Relaxed structures: P4/mbm Nb3Si2(100) on Im-3m W(100)

4 cells of Nb3Si2(100) on 9 of W(100), with [012] along [001]; the film is strained by −0.3% and −4.2% in the plane and +1.8% along its normal. The learned potential PET-MAD placed the film on the substrate, for up to three pairs of terminations. DFT then relaxed up to 6 Å on each side of the interface, with the rest of the substrate held and the rest of the film rigid, and the same atoms of each slab alone.

The interface (48 Nb, 32 Si and 72 W atoms), relaxed in r2SCAN+rVV10:
152
Lattice="9.4765 0 0 0 9.4765 0 0 0 38.4" pbc="T T F"
W 1.586 1.579 6.765
W 4.745 1.579 6.765
W 7.904 1.579 6.765
W 1.586 4.738 6.765
W 4.745 4.738 6.765
W 7.904 4.738 6.765
W 1.586 7.897 6.765
W 4.745 7.897 6.765
W 7.904 7.897 6.765
W 0.002 0.001 8.16
W 3.161 0.001 8.16
W 6.32 0.001 8.16
W 0.002 3.159 8.16
W 3.161 3.159 8.16
W 6.32 3.159 8.16
W 0.002 6.318 8.16
W 3.161 6.318 8.16
W 6.32 6.318 8.16
W 1.58 1.579 9.81
W 4.739 1.579 9.81
W 7.898 1.579 9.81
W 1.58 4.738 9.81
W 4.739 4.738 9.81
W 7.898 4.738 9.81
W 1.58 7.897 9.81
W 4.739 7.897 9.81
W 7.898 7.897 9.81
W 0 0 11.354
W 3.159 0 11.354
W 6.318 0 11.354
W 0 3.159 11.354
W 3.159 3.159 11.354
W 6.318 3.159 11.354
W 0 6.318 11.354
W 3.159 6.318 11.354
W 6.318 6.318 11.354
W 4.73 1.583 12.95
W 4.736 4.73 12.948
W 7.903 4.733 12.935
W 1.576 7.905 12.949
W 4.733 7.902 12.93
W 7.906 7.9 12.948
W 1.572 1.587 12.967
W 7.904 1.584 12.96
W 1.575 4.731 12.96
W 0 0.02 14.533
W 3.142 0.017 14.494
W 6.329 0.006 14.477
W 6.322 3.14 14.521
W 3.139 3.159 14.533
W 0.019 6.313 14.521
W 3.153 6.307 14.477
W 6.329 6.307 14.46
W 9.465 3.171 14.563
W 7.877 4.759 16.047
W 4.75 7.886 16.007
W 4.728 1.605 16.084
W 4.767 4.68 16.084
W 1.555 7.908 16.084
W 7.956 7.869 16.083
W 1.533 1.626 16.181
W 7.898 1.579 16.173
W 1.58 4.738 16.173
W 3.139 0.02 17.548
W 3.261 6.338 17.474
W 6.342 6.294 17.514
W 6.298 9.375 17.473
W 3.213 3.187 17.768
W 9.183 3.454 17.774
W 9.449 9.422 17.767
W 6.371 3.13 17.855
W 0.03 6.265 17.855
Si 4.748 1.317 18.818
Si 1.842 7.888 18.818
Si 4.874 4.972 18.977
Si 7.665 7.763 18.977
Nb 1.093 2.065 19.393
Nb 4.867 7.77 19.484
Nb 7.42 0.737 19.698
Nb 2.423 5.217 19.698
Si 0.116 4.748 20.349
Si 7.886 3.044 20.352
Nb 7.139 5.499 20.419
Nb 2.711 0.45 20.609
Nb 4.934 3.006 20.692
Nb 0.155 7.705 20.692
Si 5.253 0.379 21.002
Si 2.781 7.385 21.002
Nb 9.328 1.015 21.694
Nb 2.146 3.309 21.693
Nb 4.568 5.677 21.708
Nb 6.961 8.069 21.708
Si 6.404 3.938 22.526
Si 8.7 6.234 22.526
Si 3.958 1.571 22.606
Si 1.59 8.68 22.606
Nb 6.582 1.373 22.945
Nb 8.944 3.693 22.895
Nb 1.788 6.055 22.945
Nb 4.209 8.428 22.957
Nb 1.845 1.318 24.008
Nb 4.23 3.683 24.004
Nb 6.578 6.061 23.974
Nb 8.956 8.409 24.004
Si 8.732 1.546 24.264
Si 1.614 3.905 24.264
Si 3.97 6.266 24.272
Si 6.371 8.667 24.272
Nb 4.578 0.949 25.142
Nb 6.947 3.318 25.142
Nb 9.316 5.687 25.142
Nb 2.209 8.056 25.142
Si 0.435 0.365 26.012
Si 2.804 2.734 26.012
Si 5.173 5.104 26.012
Si 7.542 7.473 26.012
Nb 7.307 0.59 26.305
Nb 0.2 2.959 26.305
Nb 2.569 5.328 26.305
Nb 4.938 7.697 26.305
Nb 2.593 0.571 27.339
Nb 4.962 2.94 27.339
Nb 7.331 5.309 27.339
Nb 0.223 7.678 27.339
Si 5.182 0.349 27.694
Si 7.551 2.718 27.694
Si 0.444 5.087 27.694
Si 2.813 7.456 27.694
Nb 9.296 0.972 28.572
Nb 2.189 3.341 28.572
Nb 4.558 5.71 28.572
Nb 6.927 8.08 28.572
Si 3.959 1.571 29.318
Si 6.328 3.94 29.318
Si 8.697 6.309 29.318
Si 1.59 8.678 29.318
Nb 6.553 1.345 29.796
Nb 8.923 3.714 29.796
Nb 1.815 6.083 29.796
Nb 4.184 8.452 29.796
Nb 1.807 1.356 30.602
Nb 4.176 3.725 30.602
Nb 6.545 6.094 30.602
Nb 8.914 8.463 30.602
Si 8.743 1.523 31.292
Si 1.636 3.892 31.292
Si 4.005 6.261 31.292
Si 6.374 8.631 31.292
Nb 4.528 0.994 31.709
Nb 6.897 3.363 31.709
Nb 9.267 5.733 31.709
Nb 2.159 8.102 31.709

The strained slab of P4/mbm Nb3Si2(100) alone (48 Nb and 32 Si atoms), relaxed in r2SCAN+rVV10:
80
Lattice="9.4765 0 0 0 9.4765 0 0 0 25.6" pbc="T T F"
Si 0.423 0.374 6.492
Si 2.792 2.744 6.492
Si 5.162 5.113 6.492
Si 7.531 7.482 6.492
Nb 7.424 0.481 7.083
Nb 0.317 2.85 7.083
Nb 2.686 5.219 7.083
Nb 5.055 7.588 7.083
Nb 2.532 0.635 8.004
Nb 4.901 3.004 8.004
Nb 7.27 5.373 8.004
Nb 0.163 7.742 8.004
Si 5.12 0.416 8.113
Si 7.489 2.785 8.113
Si 0.382 5.154 8.113
Si 2.751 7.523 8.113
Nb 9.296 0.979 9.114
Nb 2.189 3.348 9.114
Nb 4.558 5.717 9.114
Nb 6.927 8.086 9.114
Si 3.976 1.56 9.943
Si 6.345 3.929 9.943
Si 8.714 6.298 9.943
Si 1.607 8.668 9.943
Nb 6.552 1.353 10.287
Nb 8.921 3.722 10.287
Nb 1.814 6.091 10.287
Nb 4.183 8.46 10.287
Nb 1.837 1.331 11.368
Nb 4.206 3.701 11.368
Nb 6.575 6.07 11.368
Nb 8.944 8.439 11.368
Si 8.701 1.573 11.655
Si 1.593 3.942 11.655
Si 3.962 6.311 11.655
Si 6.332 8.68 11.655
Nb 4.56 0.973 12.52
Nb 6.929 3.342 12.52
Nb 9.298 5.711 12.52
Nb 2.191 8.08 12.52
Si 0.417 0.389 13.391
Si 2.786 2.759 13.391
Si 5.155 5.128 13.391
Si 7.524 7.497 13.391
Nb 7.289 0.614 13.682
Nb 0.181 2.983 13.682
Nb 2.55 5.352 13.682
Nb 4.92 7.721 13.682
Nb 2.574 0.595 14.717
Nb 4.943 2.964 14.717
Nb 7.312 5.333 14.717
Nb 0.205 7.702 14.717
Si 5.164 0.373 15.072
Si 7.533 2.742 15.072
Si 0.425 5.111 15.072
Si 2.794 7.48 15.072
Nb 9.278 0.996 15.95
Nb 2.171 3.365 15.95
Nb 4.54 5.735 15.95
Nb 6.909 8.104 15.95
Si 3.941 1.595 16.696
Si 6.31 3.964 16.696
Si 8.679 6.333 16.696
Si 1.572 8.703 16.696
Nb 6.535 1.369 17.174
Nb 8.904 3.738 17.174
Nb 1.797 6.107 17.174
Nb 4.166 8.476 17.174
Nb 1.789 1.38 17.98
Nb 4.158 3.749 17.98
Nb 6.527 6.118 17.98
Nb 8.896 8.487 17.98
Si 8.725 1.547 18.67
Si 1.617 3.916 18.67
Si 3.986 6.285 18.67
Si 6.356 8.655 18.67
Nb 4.51 1.018 19.087
Nb 6.879 3.387 19.087
Nb 9.248 5.757 19.087
Nb 2.141 8.126 19.087

The interface (48 Nb, 32 Si and 72 W atoms), relaxed in r2SCAN+rVV10:
152
Lattice="9.4765 0 0 0 9.4765 0 0 0 38.4" pbc="T T F"
W 1.586 1.579 6.77
W 4.745 1.579 6.77
W 7.904 1.579 6.77
W 1.586 4.738 6.77
W 4.745 4.738 6.77
W 7.904 4.738 6.77
W 1.586 7.897 6.77
W 4.745 7.897 6.77
W 7.904 7.897 6.77
W 0.002 0.001 8.165
W 3.161 0.001 8.165
W 6.32 0.001 8.165
W 0.002 3.159 8.165
W 3.161 3.159 8.165
W 6.32 3.159 8.165
W 0.002 6.318 8.165
W 3.161 6.318 8.165
W 6.32 6.318 8.165
W 1.58 1.579 9.816
W 4.739 1.579 9.816
W 7.898 1.579 9.816
W 1.58 4.738 9.816
W 4.739 4.738 9.816
W 7.898 4.738 9.816
W 1.58 7.897 9.816
W 4.739 7.897 9.816
W 7.898 7.897 9.816
W 0 0 11.359
W 3.159 0 11.359
W 6.318 0 11.359
W 0 3.159 11.359
W 3.159 3.159 11.359
W 6.318 3.159 11.359
W 0 6.318 11.359
W 3.159 6.318 11.359
W 6.318 6.318 11.359
W 7.898 7.896 12.942
W 1.588 1.583 12.954
W 4.739 1.579 12.951
W 7.906 1.587 12.954
W 1.581 4.737 12.97
W 4.735 4.73 12.954
W 7.905 4.737 12.96
W 1.581 7.889 12.96
W 4.731 7.888 12.954
W 0.018 0.009 14.484
W 6.313 0.005 14.469
W 3.16 3.158 14.538
W 6.329 3.17 14.523
W 0.011 6.307 14.508
W 6.309 6.3 14.484
W 3.148 9.466 14.523
W 0.021 3.176 14.552
W 3.142 6.297 14.553
W 7.899 7.896 16.011
W 1.606 1.589 16.121
W 4.766 1.552 16.067
W 7.919 1.637 16.087
W 4.73 4.713 16.121
W 4.681 7.875 16.087
W 1.585 4.734 16.193
W 7.916 4.741 16.159
W 1.577 7.878 16.159
W 6.299 0.02 17.526
W 9.439 0.091 17.535
W 6.227 6.356 17.535
W 3.287 3.031 17.626
W 9.462 6.332 17.614
W 6.37 3.122 17.736
W 3.196 9.425 17.736
W 9.462 3.213 17.903
W 3.106 6.333 17.904
Si 7.779 8.015 18.752
Si 7.85 1.377 18.974
Si 4.942 7.945 18.974
Si 2.056 4.263 19.3
Nb 1.871 1.499 19.381
Nb 4.82 4.448 19.381
Nb 7.633 5.607 19.58
Nb 0.712 8.162 19.579
Nb 5.122 1.197 19.73
Nb 7.6 3.255 20.598
Nb 0.613 5.706 20.608
Nb 3.064 8.195 20.598
Si 3.509 2.81 21.121
Si 8.242 7.553 21.287
Si 1.097 0.412 21.478
Si 5.906 5.222 21.478
Nb 8.051 0.646 21.733
Nb 0.935 3.037 21.734
Nb 3.283 5.385 21.734
Nb 5.674 7.746 21.733
Nb 3.292 0.703 22.774
Nb 5.616 3.026 22.774
Nb 8.033 5.398 22.852
Nb 0.921 7.762 22.851
Si 5.859 0.461 22.965
Si 8.261 2.785 23.088
Si 1.163 5.158 23.106
Si 3.536 7.536 23.088
Nb 2.94 3.38 23.9
Nb 7.658 8.139 23.914
Nb 0.562 1.028 23.969
Nb 5.293 5.758 23.969
Si 4.7 1.614 24.816
Si 7.069 3.983 24.816
Si 9.438 6.352 24.816
Si 2.331 8.721 24.816
Nb 7.304 1.388 25.111
Nb 0.196 3.757 25.111
Nb 2.566 6.127 25.111
Nb 4.935 8.496 25.111
Nb 2.565 1.389 26.203
Nb 4.934 3.758 26.203
Nb 7.303 6.127 26.203
Nb 0.196 8.496 26.203
Si 9.439 1.613 26.497
Si 2.332 3.982 26.497
Si 4.701 6.351 26.497
Si 7.07 8.72 26.497
Nb 5.294 1.025 27.352
Nb 7.663 3.395 27.352
Nb 0.556 5.764 27.352
Nb 2.925 8.133 27.352
Si 1.139 0.444 28.228
Si 3.508 2.813 28.228
Si 5.877 5.183 28.228
Si 8.246 7.552 28.228
Nb 8.021 0.667 28.491
Nb 0.913 3.037 28.491
Nb 3.282 5.406 28.491
Nb 5.652 7.775 28.491
Nb 3.319 0.632 29.53
Nb 5.688 3.002 29.53
Nb 8.057 5.371 29.53
Nb 0.95 7.74 29.53
Si 5.899 0.421 29.884
Si 8.268 2.79 29.884
Si 1.161 5.16 29.884
Si 3.53 7.529 29.884
Nb 0.576 1.002 30.765
Nb 2.945 3.371 30.765
Nb 5.314 5.74 30.765
Nb 7.683 8.109 30.765
Nb 7.394 1.295 31.716
Si 4.729 1.593 31.671
Nb 0.287 3.665 31.716
Si 7.098 3.962 31.671
Nb 2.656 6.034 31.716
Si 9.467 6.331 31.671
Nb 5.025 8.403 31.716
Si 2.359 8.7 31.671

The strained slab of P4/mbm Nb3Si2(100) alone (48 Nb and 32 Si atoms), relaxed in r2SCAN+rVV10:
80
Lattice="9.4765 0 0 0 9.4765 0 0 0 25.6" pbc="T T F"
Nb 2.702 1.252 6.719
Si 0.004 1.581 6.72
Nb 5.071 3.621 6.719
Si 2.373 3.951 6.72
Nb 7.44 5.99 6.719
Si 4.742 6.32 6.72
Nb 0.333 8.36 6.719
Si 7.111 8.689 6.72
Nb 5.347 0.976 7.645
Nb 7.716 3.345 7.645
Nb 0.609 5.714 7.645
Nb 2.978 8.084 7.645
Si 1.189 0.396 8.529
Si 3.558 2.765 8.529
Si 5.927 5.134 8.529
Si 8.296 7.503 8.529
Nb 8.084 0.609 8.903
Nb 0.976 2.978 8.903
Nb 3.345 5.348 8.903
Nb 5.714 7.717 8.903
Nb 3.32 0.633 9.952
Nb 5.689 3.003 9.952
Nb 8.058 5.372 9.952
Nb 0.951 7.741 9.952
Si 5.905 0.419 10.206
Si 8.274 2.788 10.206
Si 1.166 5.158 10.206
Si 3.536 7.527 10.206
Nb 0.582 1.004 11.077
Nb 2.951 3.373 11.077
Nb 5.32 5.742 11.077
Nb 7.689 8.111 11.077
Si 4.725 1.592 11.96
Si 7.094 3.961 11.96
Si 9.463 6.33 11.96
Si 2.356 8.7 11.96
Nb 7.329 1.367 12.255
Nb 0.222 3.736 12.255
Nb 2.591 6.105 12.255
Nb 4.96 8.474 12.255
Nb 2.59 1.367 13.347
Nb 4.96 3.736 13.347
Nb 7.329 6.106 13.347
Nb 0.221 8.475 13.347
Si 9.465 1.591 13.641
Si 2.357 3.96 13.641
Si 4.726 6.329 13.641
Si 7.096 8.699 13.641
Nb 5.319 1.004 14.496
Nb 7.689 3.373 14.496
Nb 0.581 5.742 14.496
Nb 2.95 8.111 14.496
Si 1.164 0.423 15.372
Si 3.533 2.792 15.372
Si 5.902 5.161 15.372
Si 8.271 7.53 15.372
Nb 8.046 0.646 15.635
Nb 0.939 3.015 15.635
Nb 3.308 5.384 15.635
Nb 5.677 7.753 15.635
Nb 3.344 0.611 16.674
Nb 5.713 2.98 16.674
Nb 8.083 5.349 16.674
Nb 0.975 7.718 16.674
Si 5.925 0.4 17.028
Si 8.294 2.769 17.028
Si 1.186 5.138 17.028
Si 3.556 7.507 17.028
Nb 0.601 0.98 17.908
Nb 2.97 3.349 17.908
Nb 5.339 5.718 17.908
Nb 7.708 8.088 17.908
Si 4.754 1.572 18.815
Si 7.123 3.941 18.815
Si 0.016 6.31 18.815
Si 2.385 8.679 18.815
Nb 7.419 1.274 18.86
Nb 0.312 3.643 18.86
Nb 2.681 6.012 18.86
Nb 5.05 8.381 18.86

The interface (48 Nb, 32 Si and 72 W atoms), relaxed in r2SCAN+rVV10:
152
Lattice="9.4765 0 0 0 9.4765 0 0 0 38.4" pbc="T T F"
W 1.586 1.579 6.588
W 4.745 1.579 6.588
W 7.904 1.579 6.588
W 1.586 4.738 6.588
W 4.745 4.738 6.588
W 7.904 4.738 6.588
W 1.586 7.897 6.588
W 4.745 7.897 6.588
W 7.904 7.897 6.588
W 0.002 0.001 7.983
W 3.161 0.001 7.983
W 6.32 0.001 7.983
W 0.002 3.159 7.983
W 3.161 3.159 7.983
W 6.32 3.159 7.983
W 0.002 6.318 7.983
W 3.161 6.318 7.983
W 6.32 6.318 7.983
W 1.58 1.579 9.634
W 4.739 1.579 9.634
W 7.898 1.579 9.634
W 1.58 4.738 9.634
W 4.739 4.738 9.634
W 7.898 4.738 9.634
W 1.58 7.897 9.634
W 4.739 7.897 9.634
W 7.898 7.897 9.634
W 0 0 11.177
W 3.159 0 11.177
W 6.318 0 11.177
W 0 3.159 11.177
W 3.159 3.159 11.177
W 6.318 3.159 11.177
W 0 6.318 11.177
W 3.159 6.318 11.177
W 6.318 6.318 11.177
W 1.585 1.579 12.772
W 4.741 1.58 12.783
W 7.904 1.588 12.776
W 1.586 4.733 12.774
W 4.741 4.736 12.772
W 7.9 4.746 12.761
W 1.58 7.898 12.76
W 4.738 7.897 12.768
W 7.892 7.91 12.777
W 0.003 0.015 14.337
W 3.166 0.005 14.303
W 0.016 3.176 14.331
W 6.317 3.163 14.317
W 3.15 6.306 14.334
W 6.312 6.331 14.321
W 9.471 6.339 14.308
W 6.319 0.02 14.355
W 3.168 3.154 14.362
W 1.608 1.605 15.918
W 7.943 1.603 15.934
W 4.71 4.734 15.915
W 7.938 4.807 15.886
W 1.533 7.855 15.892
W 4.743 7.862 15.903
W 4.77 1.579 16.018
W 1.577 4.742 15.959
W 7.874 7.942 15.965
W 6.503 3.297 17.307
W 3.129 9.27 17.279
W 9.45 6.356 17.448
W 0.026 0.166 17.504
W 0.088 3.204 17.531
W 6.171 6.345 17.458
W 6.434 0.105 17.615
W 3.136 6.196 17.564
W 3.119 3.179 17.671
Nb 7.876 4.914 19.015
Nb 1.405 7.882 19.021
Nb 5.488 2.36 19.215
Nb 3.502 0.677 19.433
Si 1.472 2.259 19.517
Si 4.081 4.669 19.513
Si 6.588 7.15 19.741
Si 8.481 9.101 19.681
Nb 1.383 4.883 19.945
Nb 8.42 2.274 20.035
Nb 3.981 7.182 20.06
Nb 6.112 0.025 20.609
Nb 1.309 0.177 21.319
Nb 3.617 2.568 21.327
Nb 6.067 4.841 21.345
Nb 8.558 7.141 21.363
Si 8.727 4.51 21.482
Si 1.706 6.977 21.496
Si 6.362 2.266 21.666
Si 3.913 9.242 21.732
Nb 8.153 0.431 22.445
Nb 1.01 2.814 22.354
Nb 3.393 5.18 22.357
Nb 5.78 7.493 22.465
Si 2.762 1.057 23.337
Si 5.143 3.421 23.332
Si 7.565 5.746 23.311
Si 0.442 8.121 23.313
Nb 0.703 5.498 23.534
Nb 7.77 3.164 23.639
Nb 5.368 0.821 23.679
Nb 3.008 7.902 23.686
Nb 0.664 0.792 24.714
Nb 3.033 3.161 24.714
Nb 5.402 5.53 24.714
Nb 7.771 7.899 24.714
Si 7.538 1.015 25.009
Si 0.431 3.385 25.009
Si 2.8 5.754 25.009
Si 5.169 8.123 25.009
Nb 3.395 0.434 25.879
Nb 5.764 2.804 25.879
Nb 8.133 5.173 25.879
Nb 1.026 7.542 25.879
Si 1.621 2.22 26.75
Si 3.99 4.589 26.75
Si 6.359 6.959 26.75
Si 8.728 9.328 26.75
Nb 6.115 0.084 27.023
Nb 8.484 2.454 27.023
Nb 1.376 4.823 27.023
Nb 3.745 7.192 27.023
Nb 1.403 0.064 28.086
Nb 3.772 2.433 28.086
Nb 6.141 4.802 28.086
Nb 8.51 7.171 28.086
Si 6.346 2.225 28.432
Si 8.715 4.594 28.432
Si 1.608 6.963 28.432
Si 3.977 9.332 28.432
Nb 8.132 0.44 29.277
Nb 1.025 2.809 29.277
Nb 3.394 5.178 29.277
Nb 5.763 7.547 29.277
Si 2.819 1.014 30.233
Si 5.188 3.383 30.233
Si 7.557 5.752 30.233
Si 0.45 8.121 30.233
Nb 5.416 0.786 30.387
Nb 7.785 3.155 30.387
Nb 0.678 5.524 30.387
Nb 3.047 7.893 30.387
Nb 0.52 0.944 31.302
Nb 2.889 3.313 31.302
Nb 5.258 5.682 31.302
Nb 7.627 8.051 31.302
Si 7.509 1.063 31.895
Si 0.401 3.432 31.895
Si 2.771 5.801 31.895
Si 5.14 8.171 31.895

The strained slab of P4/mbm Nb3Si2(100) alone (48 Nb and 32 Si atoms), relaxed in r2SCAN+rVV10:
80
Lattice="9.4765 0 0 0 9.4765 0 0 0 25.6" pbc="T T F"
Nb 3.42 0.553 6.432
Nb 5.764 2.891 6.432
Nb 8.179 5.307 6.432
Nb 1.03 7.638 6.43
Si 8.708 0.007 6.894
Si 1.589 2.365 6.895
Si 3.974 4.744 6.896
Si 6.327 7.098 6.896
Nb 6.144 0.188 7.594
Nb 8.508 2.564 7.584
Nb 1.408 4.927 7.595
Nb 3.772 7.299 7.586
Nb 1.402 0.196 8.423
Nb 3.771 2.564 8.414
Nb 6.141 4.932 8.429
Nb 8.508 7.303 8.413
Si 6.36 2.344 8.855
Si 8.728 4.712 8.855
Si 1.621 7.083 8.854
Si 3.989 9.45 8.855
Nb 8.123 0.581 9.629
Nb 1.015 2.95 9.629
Nb 3.385 5.319 9.629
Nb 5.754 7.688 9.629
Si 2.762 1.204 10.509
Si 5.131 3.572 10.509
Si 7.501 5.942 10.509
Si 0.393 8.311 10.509
Nb 5.355 0.978 10.86
Nb 7.725 3.346 10.86
Nb 0.617 5.717 10.86
Nb 2.986 8.085 10.861
Nb 0.634 0.964 11.915
Nb 3.004 3.333 11.915
Nb 5.373 5.702 11.915
Nb 7.742 8.071 11.915
Si 7.509 1.188 12.209
Si 0.401 3.557 12.209
Si 2.77 5.926 12.209
Si 5.14 8.295 12.209
Nb 3.365 0.607 13.08
Nb 5.734 2.976 13.08
Nb 8.104 5.345 13.08
Nb 0.996 7.714 13.08
Si 8.699 0.024 13.95
Si 1.591 2.393 13.95
Si 3.96 4.762 13.95
Si 6.329 7.131 13.95
Nb 6.085 0.257 14.223
Nb 8.454 2.626 14.223
Nb 1.347 4.995 14.223
Nb 3.716 7.364 14.223
Nb 1.373 0.236 15.287
Nb 3.742 2.605 15.287
Nb 6.111 4.974 15.287
Nb 8.48 7.343 15.287
Si 3.947 0.028 15.633
Si 6.316 2.397 15.633
Si 8.685 4.766 15.633
Si 1.578 7.135 15.633
Nb 8.103 0.612 16.478
Nb 0.995 2.981 16.478
Nb 3.364 5.35 16.478
Nb 5.734 7.719 16.478
Si 2.789 1.186 17.433
Si 5.159 3.555 17.433
Si 7.528 5.924 17.433
Si 0.42 8.293 17.433
Nb 5.386 0.958 17.588
Nb 7.755 3.328 17.588
Nb 0.648 5.697 17.588
Nb 3.017 8.066 17.588
Nb 0.49 1.116 18.503
Nb 2.859 3.485 18.503
Nb 5.229 5.854 18.503
Nb 7.598 8.224 18.503
Si 7.479 1.235 19.095
Si 0.372 3.605 19.095
Si 2.741 5.974 19.095
Si 5.11 8.343 19.095
